Relaxed structures from a DFT study of perovskite LaScO3; (110) film at -2% biaxial strain

They can include metastable forms, forms that only their symmetry keeps from distorting, and reference structures, such as a clean host or a free molecule. Many lattices were held, and may come from another functional. Learned potentials proposed many of the starting structures, and made any amorphous part.

A crystal, started in the perovskite structure (LaScO3), relaxed in PBEsol while clamped as a (110) film:
{"group": "Pnma", "cell": {"a": 5.837, "b": 7.893, "c": 5.581}, "sites": [["La", "4c", 0.0509, 0.25, 0.488], ["O", "4c", 0.0354, 0.75, 0.1007], ["O", "8d", 0.2026, 0.5523, 0.7016], ["Sc", "4a", 0, 0, 0]]}

A crystal, started in the perovskite structure (LaScO3), relaxed in r2SCAN+rVV10 while clamped as a (110) film:
{"group": "Pnma", "cell": {"a": 5.852, "b": 7.921, "c": 5.601}, "sites": [["La", "4c", 0.0487, 0.25, 0.4889], ["O", "4c", 0.033, 0.75, 0.098], ["O", "8d", 0.2033, 0.5508, 0.7021], ["Sc", "4a", 0, 0, 0]]}

A crystal, started in the perovskite structure (LaScO3), relaxed in LDA while clamped as a (110) film:
{"group": "Pnma", "cell": {"a": 5.789, "b": 7.826, "c": 5.534}, "sites": [["La", "4c", 0.051, 0.25, 0.4881], ["O", "4c", 0.0343, 0.75, 0.0993], ["O", "8d", 0.2032, 0.5516, 0.702], ["Sc", "4a", 0, 0, 0]]}
